Relaxed structures from a DFT study of an adlayer of atomic Al on Ir(211)

They can include metastable forms and reference structures, such as a clean host or a free molecule. Learned potentials proposed many of the starting structures, and made any amorphous part.

A slab (AlIr72), relaxed in rev-vdW-DF2 with the first 36 atoms held:
73
Lattice="10.5678 0 0 -2.1136 10.3543 0 0 0 25" pbc="T T F"
Ir 9.511 0.863 6
Ir 7.397 2.589 6
Ir 5.284 4.314 6
Ir 3.17 6.04 6
Ir 1.057 7.766 6
Ir -1.057 9.492 6
Ir 3.523 0 6.788
Ir 1.409 1.726 6.788
Ir -0.705 3.451 6.788
Ir 7.75 5.177 6.788
Ir 5.636 6.903 6.788
Ir 3.523 8.629 6.788
Ir 5.988 0.863 7.575
Ir 3.875 2.589 7.575
Ir 1.761 4.314 7.575
Ir -0.352 6.04 7.575
Ir 8.102 7.766 7.575
Ir 5.988 9.492 7.575
Ir 0 0 8.363
Ir 8.454 1.726 8.363
Ir 6.341 3.451 8.363
Ir 4.227 5.177 8.363
Ir 2.114 6.903 8.363
Ir 0 8.629 8.363
Ir 2.466 0.863 9.151
Ir 0.352 2.589 9.151
Ir 8.806 4.314 9.151
Ir 6.693 6.04 9.151
Ir 4.579 7.766 9.151
Ir 2.466 9.492 9.151
Ir 7.045 0 9.938
Ir 4.932 1.726 9.938
Ir 2.818 3.451 9.938
Ir 0.705 5.177 9.938
Ir -1.409 6.903 9.938
Ir 7.045 8.629 9.938
Ir 9.487 0.851 10.696
Ir 7.378 2.573 10.718
Ir 5.272 4.299 10.715
Ir 3.159 6.018 10.718
Ir 1.051 7.739 10.696
Ir -1.07 9.476 10.714
Ir 1.392 1.692 11.472
Ir 9.843 3.427 11.456
Ir 7.728 5.153 11.461
Ir 5.617 6.877 11.461
Ir 3.503 8.604 11.456
Ir 1.38 10.33 11.472
Ir 5.991 0.873 12.257
Ir 3.877 2.591 12.257
Ir 1.77 4.319 12.257
Ir -0.35 6.05 12.259
Ir 8.103 7.767 12.257
Ir 5.998 9.496 12.259
Ir 10.537 0.038 13.105
Ir 8.449 1.736 13.141
Ir 2.125 6.899 13.14
Ir 0.044 8.606 13.105
Ir 6.337 3.451 13.151
Ir 4.228 5.173 13.151
Ir 0.34 2.601 13.784
Ir 8.792 4.296 13.778
Ir 6.689 6.036 13.794
Ir 4.564 7.748 13.778
Ir 2.481 9.481 13.784
Ir 2.444 0.836 13.876
Ir 4.882 1.647 14.507
Ir 2.751 3.387 14.507
Ir 0.648 5.116 14.501
Ir 9.124 6.84 14.523
Ir 6.99 8.582 14.523
Ir 4.883 10.286 14.501
Al -1.189 9.33 15.183

A slab (AlIr72), relaxed in rev-vdW-DF2 with the first 36 atoms held:
73
Lattice="10.5678 0 0 -2.1136 10.3543 0 0 0 25" pbc="T T F"
Ir 9.511 0.863 6
Ir 7.397 2.589 6
Ir 5.284 4.314 6
Ir 3.17 6.04 6
Ir 1.057 7.766 6
Ir -1.057 9.492 6
Ir 3.523 0 6.788
Ir 1.409 1.726 6.788
Ir -0.705 3.451 6.788
Ir 7.75 5.177 6.788
Ir 5.636 6.903 6.788
Ir 3.523 8.629 6.788
Ir 5.988 0.863 7.575
Ir 3.875 2.589 7.575
Ir 1.761 4.314 7.575
Ir -0.352 6.04 7.575
Ir 8.102 7.766 7.575
Ir 5.988 9.492 7.575
Ir 0 0 8.363
Ir 8.454 1.726 8.363
Ir 6.341 3.451 8.363
Ir 4.227 5.177 8.363
Ir 2.114 6.903 8.363
Ir 0 8.629 8.363
Ir 2.466 0.863 9.151
Ir 0.352 2.589 9.151
Ir 8.806 4.314 9.151
Ir 6.693 6.04 9.151
Ir 4.579 7.766 9.151
Ir 2.466 9.492 9.151
Ir 7.045 0 9.938
Ir 4.932 1.726 9.938
Ir 2.818 3.451 9.938
Ir 0.705 5.177 9.938
Ir -1.409 6.903 9.938
Ir 7.045 8.629 9.938
Ir 9.504 0.836 10.696
Ir 7.383 2.572 10.714
Ir 5.259 4.303 10.696
Ir 3.15 6.025 10.717
Ir 1.044 7.75 10.716
Ir -1.069 9.469 10.718
Ir 1.388 1.701 11.455
Ir 9.833 3.428 11.472
Ir 7.731 5.143 11.473
Ir 5.615 6.878 11.456
Ir 3.5 8.604 11.461
Ir 1.388 10.328 11.461
Ir 5.987 0.864 12.257
Ir 3.883 2.592 12.259
Ir 1.762 4.324 12.257
Ir -0.352 6.042 12.257
Ir 8.109 7.77 12.257
Ir 5.989 9.501 12.259
Ir 8.496 1.702 13.104
Ir 6.306 3.49 13.106
Ir 4.219 5.187 13.139
Ir -2.104 10.351 13.14
Ir 2.107 6.902 13.152
Ir -0.002 8.624 13.151
Ir 2.448 0.845 13.778
Ir 0.364 2.578 13.783
Ir 6.678 6.053 13.785
Ir 4.563 7.747 13.778
Ir 2.461 9.487 13.793
Ir 8.78 4.286 13.877
Ir 4.873 1.678 14.522
Ir 2.767 3.384 14.501
Ir 0.651 5.097 14.506
Ir 9.089 6.837 14.506
Ir 6.986 8.568 14.502
Ir 4.896 10.29 14.522
Al 7.263 2.427 15.18

A slab (Al6Ir72), relaxed in rev-vdW-DF2 with the first 36 atoms held:
78
Lattice="10.5678 0 0 -2.1136 10.3543 0 0 0 25" pbc="T T F"
Ir 9.511 0.863 6
Ir 7.397 2.589 6
Ir 5.284 4.314 6
Ir 3.17 6.04 6
Ir 1.057 7.766 6
Ir -1.057 9.492 6
Ir 3.523 0 6.788
Ir 1.409 1.726 6.788
Ir -0.705 3.451 6.788
Ir 7.75 5.177 6.788
Ir 5.636 6.903 6.788
Ir 3.523 8.629 6.788
Ir 5.988 0.863 7.575
Ir 3.875 2.589 7.575
Ir 1.761 4.314 7.575
Ir -0.352 6.04 7.575
Ir 8.102 7.766 7.575
Ir 5.988 9.492 7.575
Ir 0 0 8.363
Ir 8.454 1.726 8.363
Ir 6.341 3.451 8.363
Ir 4.227 5.177 8.363
Ir 2.114 6.903 8.363
Ir 0 8.629 8.363
Ir 2.466 0.863 9.151
Ir 0.352 2.589 9.151
Ir 8.806 4.314 9.151
Ir 6.693 6.04 9.151
Ir 4.579 7.766 9.151
Ir 2.466 9.492 9.151
Ir 7.045 0 9.938
Ir 4.932 1.726 9.938
Ir 2.818 3.451 9.938
Ir 0.705 5.177 9.938
Ir -1.409 6.903 9.938
Ir 7.045 8.629 9.938
Ir 9.505 0.855 10.659
Ir 7.391 2.581 10.659
Ir 5.278 4.307 10.659
Ir 3.164 6.033 10.659
Ir 1.051 7.758 10.659
Ir -1.063 9.484 10.659
Ir 1.394 1.707 11.52
Ir 9.848 3.433 11.52
Ir 7.734 5.158 11.52
Ir 5.621 6.884 11.52
Ir 3.507 8.61 11.52
Ir 1.394 10.335 11.52
Ir 5.987 0.861 12.264
Ir 3.873 2.587 12.264
Ir 1.76 4.312 12.264
Ir -0.354 6.038 12.264
Ir 8.101 7.764 12.264
Ir 5.987 9.49 12.264
Ir 0.001 0.002 13.025
Ir 8.455 1.727 13.025
Ir 6.342 3.453 13.025
Ir 4.228 5.179 13.025
Ir 2.115 6.904 13.025
Ir 0.001 8.63 13.025
Ir 2.449 0.843 13.932
Ir 0.336 2.568 13.932
Ir 8.79 4.294 13.932
Ir 6.677 6.02 13.932
Ir 4.563 7.746 13.932
Ir 2.449 9.471 13.932
Ir 4.918 1.709 14.578
Ir 2.804 3.434 14.578
Ir 0.691 5.16 14.578
Ir 9.145 6.886 14.578
Ir 7.031 8.612 14.578
Ir 4.918 10.337 14.578
Al 9.433 0.767 15.21
Al 7.319 2.493 15.21
Al 5.206 4.219 15.21
Al 3.092 5.944 15.21
Al 0.979 7.67 15.21
Al -1.135 9.396 15.21

A slab (Al6Ir72), relaxed in rev-vdW-DF2 with the first 36 atoms held:
78
Lattice="10.5678 0 0 -2.1136 10.3543 0 0 0 25" pbc="T T F"
Ir 9.511 0.863 6
Ir 7.397 2.589 6
Ir 5.284 4.314 6
Ir 3.17 6.04 6
Ir 1.057 7.766 6
Ir -1.057 9.492 6
Ir 3.523 0 6.788
Ir 1.409 1.726 6.788
Ir -0.705 3.451 6.788
Ir 7.75 5.177 6.788
Ir 5.636 6.903 6.788
Ir 3.523 8.629 6.788
Ir 5.988 0.863 7.575
Ir 3.875 2.589 7.575
Ir 1.761 4.314 7.575
Ir -0.352 6.04 7.575
Ir 8.102 7.766 7.575
Ir 5.988 9.492 7.575
Ir 0 0 8.363
Ir 8.454 1.726 8.363
Ir 6.341 3.451 8.363
Ir 4.227 5.177 8.363
Ir 2.114 6.903 8.363
Ir 0 8.629 8.363
Ir 2.466 0.863 9.151
Ir 0.352 2.589 9.151
Ir 8.806 4.314 9.151
Ir 6.693 6.04 9.151
Ir 4.579 7.766 9.151
Ir 2.466 9.492 9.151
Ir 7.045 0 9.938
Ir 4.932 1.726 9.938
Ir 2.818 3.451 9.938
Ir 0.705 5.177 9.938
Ir -1.409 6.903 9.938
Ir 7.045 8.629 9.938
Ir 9.506 0.847 10.669
Ir 7.382 2.573 10.665
Ir 5.274 4.309 10.664
Ir 3.156 6.041 10.678
Ir 1.047 7.748 10.663
Ir -1.054 9.471 10.68
Ir 1.393 1.709 11.512
Ir 9.848 3.426 11.511
Ir 7.746 5.144 11.488
Ir 5.621 6.883 11.514
Ir 3.5 8.62 11.468
Ir 1.387 10.341 11.493
Ir 5.992 0.865 12.277
Ir 3.87 2.594 12.267
Ir 1.766 4.318 12.254
Ir -0.345 6.048 12.259
Ir 8.092 7.76 12.277
Ir 5.989 9.476 12.29
Ir 8.461 1.719 13.019
Ir 6.333 3.466 13.036
Ir 4.215 5.184 13.049
Ir -2.095 10.35 13.029
Ir 2.097 6.936 13.078
Ir 0.034 8.611 13.057
Ir 2.481 9.518 13.812
Ir 2.459 0.831 13.925
Ir 0.334 2.569 13.945
Ir 8.78 4.272 13.931
Ir 6.711 6.003 13.911
Ir 4.524 7.776 13.896
Ir 0.654 5.129 14.53
Ir 9.168 6.837 14.54
Ir 7.039 0.03 14.6
Ir 4.92 1.73 14.587
Ir 2.78 3.427 14.564
Ir 7.065 8.618 14.648
Al 9.473 0.761 15.204
Al 7.324 2.508 15.219
Al 2.958 5.991 15.242
Al -1.017 9.277 15.201
Al 5.143 4.236 15.264
Al 5.633 6.955 15.977

A slab (Al8Ir72), relaxed in rev-vdW-DF2 with the first 36 atoms held:
80
Lattice="10.5678 0 0 -2.1136 10.3543 0 0 0 25" pbc="T T F"
Ir 9.511 0.863 6
Ir 7.397 2.589 6
Ir 5.284 4.314 6
Ir 3.17 6.04 6
Ir 1.057 7.766 6
Ir -1.057 9.492 6
Ir 3.523 0 6.788
Ir 1.409 1.726 6.788
Ir -0.705 3.451 6.788
Ir 7.75 5.177 6.788
Ir 5.636 6.903 6.788
Ir 3.523 8.629 6.788
Ir 5.988 0.863 7.575
Ir 3.875 2.589 7.575
Ir 1.761 4.314 7.575
Ir -0.352 6.04 7.575
Ir 8.102 7.766 7.575
Ir 5.988 9.492 7.575
Ir 0 0 8.363
Ir 8.454 1.726 8.363
Ir 6.341 3.451 8.363
Ir 4.227 5.177 8.363
Ir 2.114 6.903 8.363
Ir 0 8.629 8.363
Ir 2.466 0.863 9.151
Ir 0.352 2.589 9.151
Ir 8.806 4.314 9.151
Ir 6.693 6.04 9.151
Ir 4.579 7.766 9.151
Ir 2.466 9.492 9.151
Ir 7.045 0 9.938
Ir 4.932 1.726 9.938
Ir 2.818 3.451 9.938
Ir 0.705 5.177 9.938
Ir -1.409 6.903 9.938
Ir 7.045 8.629 9.938
Ir 9.499 0.853 10.665
Ir 7.39 2.575 10.665
Ir 5.274 4.302 10.666
Ir 3.159 6.03 10.665
Ir 1.05 7.752 10.665
Ir -1.067 9.479 10.666
Ir 1.404 1.694 11.486
Ir 9.852 3.437 11.512
Ir 7.72 5.166 11.486
Ir 5.631 6.871 11.486
Ir 3.511 8.614 11.512
Ir 1.379 10.343 11.486
Ir 5.984 0.854 12.287
Ir 3.874 2.588 12.276
Ir 1.754 4.308 12.287
Ir -0.357 6.032 12.287
Ir 8.101 7.765 12.276
Ir 5.981 9.486 12.287
Ir 0.002 0.008 13.038
Ir 8.457 1.729 13.036
Ir 6.348 3.455 13.038
Ir 4.229 5.185 13.038
Ir 2.116 6.906 13.036
Ir 0.008 8.632 13.038
Ir 2.456 0.852 13.906
Ir 0.357 2.55 13.897
Ir 8.768 4.311 13.897
Ir 6.684 6.029 13.905
Ir 4.584 7.728 13.897
Ir 2.427 9.488 13.897
Ir 4.922 1.742 14.604
Ir 2.835 3.445 14.604
Ir 0.695 5.165 14.64
Ir 9.149 6.919 14.604
Ir 7.063 8.623 14.604
Ir 4.922 10.343 14.64
Al 5.22 4.236 15.222
Al -1.12 9.415 15.221
Al 9.419 0.764 15.269
Al 7.319 2.48 15.268
Al 3.08 5.941 15.268
Al 0.977 7.655 15.268
Al -0.666 3.498 15.992
Al 3.563 8.678 15.992

A slab (Al8Ir72), relaxed in rev-vdW-DF2 with the first 36 atoms held:
80
Lattice="10.5678 0 0 -2.1136 10.3543 0 0 0 25" pbc="T T F"
Ir 9.511 0.863 6
Ir 7.397 2.589 6
Ir 5.284 4.314 6
Ir 3.17 6.04 6
Ir 1.057 7.766 6
Ir -1.057 9.492 6
Ir 3.523 0 6.788
Ir 1.409 1.726 6.788
Ir -0.705 3.451 6.788
Ir 7.75 5.177 6.788
Ir 5.636 6.903 6.788
Ir 3.523 8.629 6.788
Ir 5.988 0.863 7.575
Ir 3.875 2.589 7.575
Ir 1.761 4.314 7.575
Ir -0.352 6.04 7.575
Ir 8.102 7.766 7.575
Ir 5.988 9.492 7.575
Ir 0 0 8.363
Ir 8.454 1.726 8.363
Ir 6.341 3.451 8.363
Ir 4.227 5.177 8.363
Ir 2.114 6.903 8.363
Ir 0 8.629 8.363
Ir 2.466 0.863 9.151
Ir 0.352 2.589 9.151
Ir 8.806 4.314 9.151
Ir 6.693 6.04 9.151
Ir 4.579 7.766 9.151
Ir 2.466 9.492 9.151
Ir 7.045 0 9.938
Ir 4.932 1.726 9.938
Ir 2.818 3.451 9.938
Ir 0.705 5.177 9.938
Ir -1.409 6.903 9.938
Ir 7.045 8.629 9.938
Ir 9.504 0.851 10.664
Ir 7.389 2.573 10.665
Ir 5.271 4.303 10.665
Ir 3.16 6.031 10.664
Ir 1.05 7.757 10.662
Ir -1.064 9.483 10.662
Ir 1.392 1.708 11.512
Ir 9.837 3.449 11.486
Ir 7.732 5.156 11.51
Ir 5.639 6.877 11.486
Ir 3.509 8.609 11.512
Ir 1.392 10.334 11.464
Ir 5.983 0.853 12.29
Ir 3.866 2.582 12.29
Ir 1.759 4.306 12.287
Ir -0.35 6.042 12.267
Ir 8.104 7.768 12.267
Ir 5.981 9.487 12.287
Ir 8.468 1.737 13.028
Ir 6.34 3.45 13.017
Ir 4.236 5.193 13.028
Ir 2.112 6.9 13.041
Ir 8.452 10.353 13.041
Ir 0.01 8.641 13.055
Ir 2.472 0.836 13.883
Ir 0.313 2.585 13.901
Ir 8.79 4.3 13.921
Ir 6.682 6.021 13.921
Ir 4.584 7.726 13.901
Ir 2.439 9.492 13.883
Ir 4.952 1.75 14.615
Ir 0.671 5.181 14.587
Ir 9.148 6.89 14.594
Ir 7.055 8.597 14.586
Ir 7.057 0.002 14.661
Ir 2.818 3.464 14.661
Al 7.337 2.517 15.212
Al 5.226 4.241 15.212
Al 9.441 0.746 15.265
Al 3.069 5.948 15.265
Al 0.976 7.651 15.267
Al -1.153 9.389 15.267
Al 1.455 1.77 15.987
Al 3.557 8.682 15.987

A slab (Al8Ir72), relaxed in rev-vdW-DF2 with the first 36 atoms held:
80
Lattice="10.5678 0 0 -2.1136 10.3543 0 0 0 25" pbc="T T F"
Ir 9.511 0.863 6
Ir 7.397 2.589 6
Ir 5.284 4.314 6
Ir 3.17 6.04 6
Ir 1.057 7.766 6
Ir -1.057 9.492 6
Ir 3.523 0 6.788
Ir 1.409 1.726 6.788
Ir -0.705 3.451 6.788
Ir 7.75 5.177 6.788
Ir 5.636 6.903 6.788
Ir 3.523 8.629 6.788
Ir 5.988 0.863 7.575
Ir 3.875 2.589 7.575
Ir 1.761 4.314 7.575
Ir -0.352 6.04 7.575
Ir 8.102 7.766 7.575
Ir 5.988 9.492 7.575
Ir 0 0 8.363
Ir 8.454 1.726 8.363
Ir 6.341 3.451 8.363
Ir 4.227 5.177 8.363
Ir 2.114 6.903 8.363
Ir 0 8.629 8.363
Ir 2.466 0.863 9.151
Ir 0.352 2.589 9.151
Ir 8.806 4.314 9.151
Ir 6.693 6.04 9.151
Ir 4.579 7.766 9.151
Ir 2.466 9.492 9.151
Ir 7.045 0 9.938
Ir 4.932 1.726 9.938
Ir 2.818 3.451 9.938
Ir 0.705 5.177 9.938
Ir -1.409 6.903 9.938
Ir 7.045 8.629 9.938
Ir 9.501 0.85 10.662
Ir 7.39 2.583 10.66
Ir 5.276 4.308 10.658
Ir 3.166 6.031 10.659
Ir 1.048 7.751 10.665
Ir -1.067 9.48 10.663
Ir 1.398 1.708 11.512
Ir 9.861 3.427 11.511
Ir 7.744 5.159 11.477
Ir 5.617 6.887 11.51
Ir 3.498 8.627 11.489
Ir 1.394 10.34 11.512
Ir 5.989 0.862 12.265
Ir 3.878 2.591 12.263
Ir 1.752 4.313 12.276
Ir -0.356 6.034 12.294
Ir 8.095 7.751 12.3
Ir 5.983 9.482 12.289
Ir 0.008 0.005 13.017
Ir 8.455 1.722 13.032
Ir 4.222 5.176 13.042
Ir 2.121 6.913 13.023
Ir 0.003 8.629 13.012
Ir 6.34 3.461 13.051
Ir 2.455 0.843 13.935
Ir 0.347 2.556 13.922
Ir 8.764 4.262 13.858
Ir 6.684 6.016 13.867
Ir 4.54 7.768 13.902
Ir 2.45 9.48 13.927
Ir 7.023 0.022 14.598
Ir 4.917 1.713 14.588
Ir 2.811 3.412 14.575
Ir 0.777 5.169 14.656
Ir -1.397 6.941 14.674
Ir 7.032 8.647 14.657
Al 9.438 0.784 15.223
Al 1.006 7.701 15.196
Al -1.117 9.434 15.216
Al 7.324 2.502 15.254
Al 5.182 4.205 15.271
Al 3.122 5.933 15.273
Al 5.698 6.944 15.988
Al 9.361 4.895 16.142

A slab (Al8Ir72), relaxed in rev-vdW-DF2 with the first 36 atoms held:
80
Lattice="10.5678 0 0 -2.1136 10.3543 0 0 0 25" pbc="T T F"
Ir 9.511 0.863 6
Ir 7.397 2.589 6
Ir 5.284 4.314 6
Ir 3.17 6.04 6
Ir 1.057 7.766 6
Ir -1.057 9.492 6
Ir 3.523 0 6.788
Ir 1.409 1.726 6.788
Ir -0.705 3.451 6.788
Ir 7.75 5.177 6.788
Ir 5.636 6.903 6.788
Ir 3.523 8.629 6.788
Ir 5.988 0.863 7.575
Ir 3.875 2.589 7.575
Ir 1.761 4.314 7.575
Ir -0.352 6.04 7.575
Ir 8.102 7.766 7.575
Ir 5.988 9.492 7.575
Ir 0 0 8.363
Ir 8.454 1.726 8.363
Ir 6.341 3.451 8.363
Ir 4.227 5.177 8.363
Ir 2.114 6.903 8.363
Ir 0 8.629 8.363
Ir 2.466 0.863 9.151
Ir 0.352 2.589 9.151
Ir 8.806 4.314 9.151
Ir 6.693 6.04 9.151
Ir 4.579 7.766 9.151
Ir 2.466 9.492 9.151
Ir 7.045 0 9.938
Ir 4.932 1.726 9.938
Ir 2.818 3.451 9.938
Ir 0.705 5.177 9.938
Ir -1.409 6.903 9.938
Ir 7.045 8.629 9.938
Ir 9.502 0.851 10.663
Ir 7.39 2.58 10.661
Ir 5.277 4.306 10.659
Ir 3.164 6.032 10.659
Ir 1.05 7.757 10.661
Ir -1.066 9.48 10.663
Ir 1.399 1.713 11.515
Ir 9.853 3.434 11.518
Ir 7.753 5.148 11.501
Ir 5.627 6.891 11.489
Ir 3.494 8.625 11.501
Ir 1.394 10.34 11.518
Ir 5.986 0.853 12.28
Ir 3.877 2.589 12.265
Ir 1.762 4.316 12.265
Ir -0.361 6.035 12.28
Ir 8.095 7.759 12.297
Ir 5.984 9.483 12.297
Ir 0.006 0.006 13.012
Ir 8.46 1.726 13.019
Ir 6.343 3.446 13.038
Ir 4.23 5.179 13.05
Ir 2.108 6.904 13.038
Ir 0 8.634 13.019
Ir 6.661 5.986 13.845
Ir 4.533 7.723 13.845
Ir 2.45 0.854 13.94
Ir 0.347 2.571 13.94
Ir 8.808 4.284 13.921
Ir 2.437 9.486 13.921
Ir 4.908 1.73 14.59
Ir 2.81 3.44 14.589
Ir 0.714 5.155 14.59
Ir 7.02 0.039 14.663
Ir -1.365 6.886 14.663
Ir 7.067 8.655 14.688
Al 9.457 0.814 15.203
Al 7.33 2.517 15.234
Al 1.001 7.685 15.234
Al -1.093 9.428 15.203
Al 5.216 4.228 15.266
Al 3.1 5.956 15.266
Al 7.228 6.556 16.174
Al 4.978 8.391 16.174

A slab (Al10Ir72), relaxed in rev-vdW-DF2 with the first 36 atoms held:
82
Lattice="10.5678 0 0 -2.1136 10.3543 0 0 0 25" pbc="T T F"
Ir 9.511 0.863 6
Ir 7.397 2.589 6
Ir 5.284 4.314 6
Ir 3.17 6.04 6
Ir 1.057 7.766 6
Ir -1.057 9.492 6
Ir 3.523 0 6.788
Ir 1.409 1.726 6.788
Ir -0.705 3.451 6.788
Ir 7.75 5.177 6.788
Ir 5.636 6.903 6.788
Ir 3.523 8.629 6.788
Ir 5.988 0.863 7.575
Ir 3.875 2.589 7.575
Ir 1.761 4.314 7.575
Ir -0.352 6.04 7.575
Ir 8.102 7.766 7.575
Ir 5.988 9.492 7.575
Ir 0 0 8.363
Ir 8.454 1.726 8.363
Ir 6.341 3.451 8.363
Ir 4.227 5.177 8.363
Ir 2.114 6.903 8.363
Ir 0 8.629 8.363
Ir 2.466 0.863 9.151
Ir 0.352 2.589 9.151
Ir 8.806 4.314 9.151
Ir 6.693 6.04 9.151
Ir 4.579 7.766 9.151
Ir 2.466 9.492 9.151
Ir 7.045 0 9.938
Ir 4.932 1.726 9.938
Ir 2.818 3.451 9.938
Ir 0.705 5.177 9.938
Ir -1.409 6.903 9.938
Ir 7.045 8.629 9.938
Ir 9.5 0.85 10.663
Ir 7.388 2.575 10.663
Ir 5.275 4.303 10.661
Ir 3.161 6.029 10.661
Ir 1.046 7.753 10.663
Ir -1.067 9.478 10.663
Ir 3.502 0.002 11.498
Ir 1.396 1.709 11.513
Ir -0.698 3.432 11.498
Ir 7.744 5.167 11.483
Ir 5.622 6.886 11.474
Ir 3.514 8.621 11.483
Ir 5.985 0.862 12.296
Ir 3.876 2.585 12.279
Ir 1.758 4.314 12.279
Ir -0.353 6.037 12.296
Ir 8.097 7.756 12.305
Ir 5.98 9.484 12.305
Ir 0.004 0.005 13.021
Ir 8.462 1.729 13.025
Ir 6.35 3.454 13.038
Ir 4.228 5.178 13.044
Ir 2.115 6.913 13.038
Ir 0.001 8.637 13.025
Ir 8.781 4.268 13.85
Ir 6.663 6.002 13.841
Ir 4.548 7.729 13.841
Ir 2.425 9.458 13.85
Ir 2.448 0.865 13.921
Ir 0.357 2.572 13.921
Ir 2.823 3.458 14.602
Ir 7.064 0.024 14.698
Ir 4.918 1.773 14.675
Ir 0.753 5.173 14.675
Ir -1.39 6.926 14.698
Ir 7.056 8.642 14.705
Al 9.481 0.815 15.221
Al -1.098 9.452 15.221
Al 7.352 2.532 15.252
Al 5.227 4.252 15.273
Al 3.121 5.972 15.273
Al 1.01 7.71 15.252
Al 9.363 4.815 16.189
Al 7.151 6.559 16.236
Al 4.996 8.318 16.236
Al 2.845 10.137 16.189

A slab (Al10Ir72), relaxed in rev-vdW-DF2 with the first 36 atoms held:
82
Lattice="10.5678 0 0 -2.1136 10.3543 0 0 0 25" pbc="T T F"
Ir 9.511 0.863 6
Ir 7.397 2.589 6
Ir 5.284 4.314 6
Ir 3.17 6.04 6
Ir 1.057 7.766 6
Ir -1.057 9.492 6
Ir 3.523 0 6.788
Ir 1.409 1.726 6.788
Ir -0.705 3.451 6.788
Ir 7.75 5.177 6.788
Ir 5.636 6.903 6.788
Ir 3.523 8.629 6.788
Ir 5.988 0.863 7.575
Ir 3.875 2.589 7.575
Ir 1.761 4.314 7.575
Ir -0.352 6.04 7.575
Ir 8.102 7.766 7.575
Ir 5.988 9.492 7.575
Ir 0 0 8.363
Ir 8.454 1.726 8.363
Ir 6.341 3.451 8.363
Ir 4.227 5.177 8.363
Ir 2.114 6.903 8.363
Ir 0 8.629 8.363
Ir 2.466 0.863 9.151
Ir 0.352 2.589 9.151
Ir 8.806 4.314 9.151
Ir 6.693 6.04 9.151
Ir 4.579 7.766 9.151
Ir 2.466 9.492 9.151
Ir 7.045 0 9.938
Ir 4.932 1.726 9.938
Ir 2.818 3.451 9.938
Ir 0.705 5.177 9.938
Ir -1.409 6.903 9.938
Ir 7.045 8.629 9.938
Ir 9.5 0.849 10.665
Ir 7.385 2.57 10.67
Ir 5.268 4.299 10.67
Ir 3.159 6.026 10.665
Ir 1.045 7.747 10.67
Ir -1.072 9.476 10.67
Ir 1.41 1.704 11.483
Ir 9.842 3.448 11.483
Ir 7.73 5.153 11.465
Ir 5.637 6.881 11.483
Ir 3.501 8.625 11.483
Ir 1.389 10.33 11.465
Ir 5.983 0.858 12.296
Ir 3.871 2.583 12.296
Ir 1.756 4.307 12.305
Ir -0.357 6.035 12.296
Ir 8.098 7.76 12.296
Ir 5.983 9.484 12.305
Ir 0.004 0.011 13.034
Ir 8.464 1.732 13.034
Ir 6.347 3.46 13.049
Ir 4.231 5.188 13.034
Ir 2.123 6.909 13.034
Ir 0.007 8.637 13.049
Ir 2.467 0.834 13.876
Ir 0.331 2.562 13.865
Ir 8.779 4.31 13.876
Ir 6.694 6.012 13.876
Ir 4.558 7.739 13.865
Ir 2.438 9.487 13.876
Ir 4.955 1.754 14.635
Ir -1.386 6.931 14.634
Ir 7.033 0.016 14.662
Ir 2.836 3.443 14.662
Ir 0.692 5.193 14.662
Ir 7.064 8.62 14.662
Al 9.415 0.745 15.282
Al 7.332 2.489 15.278
Al 5.2 4.231 15.278
Al 3.074 5.923 15.282
Al 0.992 7.667 15.278
Al -1.141 9.408 15.278
Al 1.554 1.748 16.035
Al -0.712 3.598 16.035
Al 5.782 6.925 16.035
Al 3.516 8.775 16.035

A slab (Al10Ir72), relaxed in rev-vdW-DF2 with the first 36 atoms held:
82
Lattice="10.5678 0 0 -2.1136 10.3543 0 0 0 25" pbc="T T F"
Ir 9.511 0.863 6
Ir 7.397 2.589 6
Ir 5.284 4.314 6
Ir 3.17 6.04 6
Ir 1.057 7.766 6
Ir -1.057 9.492 6
Ir 3.523 0 6.788
Ir 1.409 1.726 6.788
Ir -0.705 3.451 6.788
Ir 7.75 5.177 6.788
Ir 5.636 6.903 6.788
Ir 3.523 8.629 6.788
Ir 5.988 0.863 7.575
Ir 3.875 2.589 7.575
Ir 1.761 4.314 7.575
Ir -0.352 6.04 7.575
Ir 8.102 7.766 7.575
Ir 5.988 9.492 7.575
Ir 0 0 8.363
Ir 8.454 1.726 8.363
Ir 6.341 3.451 8.363
Ir 4.227 5.177 8.363
Ir 2.114 6.903 8.363
Ir 0 8.629 8.363
Ir 2.466 0.863 9.151
Ir 0.352 2.589 9.151
Ir 8.806 4.314 9.151
Ir 6.693 6.04 9.151
Ir 4.579 7.766 9.151
Ir 2.466 9.492 9.151
Ir 7.045 0 9.938
Ir 4.932 1.726 9.938
Ir 2.818 3.451 9.938
Ir 0.705 5.177 9.938
Ir -1.409 6.903 9.938
Ir 7.045 8.629 9.938
Ir 9.502 0.848 10.664
Ir 7.387 2.573 10.667
Ir 5.273 4.301 10.664
Ir 3.159 6.024 10.664
Ir 1.046 7.757 10.664
Ir -1.069 9.48 10.665
Ir 1.397 1.716 11.509
Ir 9.839 3.447 11.486
Ir 7.752 5.157 11.495
Ir 5.629 6.892 11.48
Ir 3.506 8.614 11.48
Ir 1.404 10.341 11.47
Ir 5.986 0.859 12.304
Ir 3.871 2.58 12.3
Ir 1.76 4.31 12.291
Ir -0.358 6.039 12.283
Ir 8.101 7.763 12.296
Ir 5.982 9.483 12.3
Ir 0 0.005 13.034
Ir 8.466 1.736 13.028
Ir 6.346 3.45 13.028
Ir 4.239 5.184 13.035
Ir 2.112 6.906 13.041
Ir -0.001 8.643 13.042
Ir 6.665 5.989 13.848
Ir 4.544 7.725 13.839
Ir 2.426 9.458 13.848
Ir 2.459 0.846 13.869
Ir 0.326 2.597 13.901
Ir 8.81 4.295 13.91
Ir 0.713 5.202 14.612
Ir 7.075 0.014 14.701
Ir 4.939 1.757 14.689
Ir 2.816 3.481 14.669
Ir -1.365 6.899 14.682
Ir 7.05 8.633 14.676
Al 7.349 2.534 15.216
Al 9.471 0.795 15.263
Al 5.232 4.246 15.269
Al 3.113 5.975 15.267
Al 1.007 7.702 15.273
Al -1.131 9.414 15.265
Al 1.483 1.783 15.998
Al 7.236 6.539 16.189
Al 5.027 8.283 16.23
Al 2.889 10.11 16.201
